Relaxed structures from a DFT study of the reaction CH3C(O)CHC(CH2)O* → CH3CCHC(CH2)O* + O* on Co/Si-terminated CoSi(100) precovered with 15.4 Si per nm²

They can include metastable forms and reference structures, such as a clean host or a free molecule. Learned potentials proposed many of the starting structures, and made any amorphous part.

A slab (Co48Si66), relaxed in rev-vdW-DF2 with the first 48 atoms held:
114
Lattice="12.4992 0 0 -3.1248 9.3744 0 0 0 27.5" pbc="T T F"
Co 0 2.219 6
Co 6.25 2.219 6
Co 3.125 5.344 6
Co 9.374 5.344 6
Co 0 8.469 6
Co 6.25 8.469 6
Si 0.983 0 6.055
Si 7.232 0 6.055
Si 4.107 3.125 6.055
Si 10.357 3.125 6.055
Si 0.983 6.25 6.055
Si 7.232 6.25 6.055
Si 4.687 0.58 6.874
Si 10.937 0.58 6.874
Co 2.468 1.562 6.929
Co 8.718 1.562 6.929
Si 1.562 3.704 6.874
Si 7.812 3.704 6.874
Co -0.657 4.687 6.929
Co 5.593 4.687 6.929
Si -1.562 6.829 6.874
Si 4.687 6.829 6.874
Co 2.468 7.812 6.929
Co 8.718 7.812 6.929
Co 4.687 2.468 8.21
Co 10.937 2.468 8.21
Co 1.562 5.593 8.21
Co 7.812 5.593 8.21
Co -1.562 8.718 8.21
Co 4.687 8.718 8.21
Si 0.58 1.562 8.264
Si 6.829 1.562 8.264
Si 3.704 4.687 8.264
Si 9.954 4.687 8.264
Si 0.58 7.812 8.264
Si 6.829 7.812 8.264
Co 5.344 0 9.138
Co 11.594 0 9.138
Si 3.125 0.983 9.084
Si 9.374 0.983 9.084
Co 2.219 3.125 9.138
Co 8.469 3.125 9.138
Si 0 4.107 9.084
Si 6.25 4.107 9.084
Co -0.906 6.25 9.138
Co 5.344 6.25 9.138
Si 3.125 7.232 9.084
Si 9.374 7.232 9.084
Co 0.008 2.216 10.419
Co 6.249 2.213 10.435
Co 3.136 5.343 10.442
Co 9.361 5.326 10.43
Co 0.006 8.461 10.426
Co 6.256 8.453 10.427
Si 0.995 0.01 10.477
Si 4.114 3.139 10.484
Si 10.359 3.129 10.465
Si 7.234 6.241 10.485
Si 0.991 6.251 10.484
Si 4.109 9.371 10.477
Si 4.684 0.592 11.281
Si 10.964 0.56 11.283
Co 2.476 1.592 11.341
Co 8.712 1.555 11.344
Si 1.563 3.718 11.299
Si 7.809 3.69 11.31
Co -0.649 4.694 11.335
Si -1.562 6.83 11.271
Si 4.705 6.826 11.301
Co 2.476 7.815 11.338
Co 8.741 7.802 11.328
Co 5.602 4.7 11.375
Co 10.973 2.437 12.607
Co -1.541 8.71 12.631
Si 0.596 1.589 12.727
Co 4.695 2.487 12.679
Si 9.939 4.65 12.72
Co 1.612 5.576 12.686
Co 7.812 5.56 12.697
Si 6.884 7.789 12.704
Co 4.733 8.685 12.669
Si 6.828 1.516 12.774
Si 3.73 4.687 12.776
Si 0.573 7.763 12.769
Si 3.147 0.919 13.445
Si 9.393 0.868 13.411
Si -0.046 4.049 13.479
Si 6.283 4.021 13.521
Co -0.977 6.175 13.526
Si 9.404 7.127 13.467
Si 3.142 7.215 13.459
Co 2.155 9.323 13.504
Co 8.475 3.028 13.604
Co 2.111 3.139 13.633
Co 8.525 9.31 13.601
Co 5.355 6.259 13.695
Si 1.17 0.043 14.924
Si 10.556 2.505 14.875
Si 4.349 2.837 14.98
Si 7.748 5.947 15.031
Si 2.061 5.676 15.069
Si 5.217 8.355 15.077
Si -0.611 7.521 15.35
Si 6.477 0.337 15.471
Si 7.065 2.696 15.534
Si 4.282 5.122 15.459
Si 1.693 8.089 15.493
Si 10.295 0.269 15.605
Si -1.226 5.254 15.729
Si 2.235 1.973 15.816
Si 0.77 3.832 15.787
Si 9.007 4.08 15.835
Si 8.811 8.029 15.876
Si 5.873 6.503 16.412
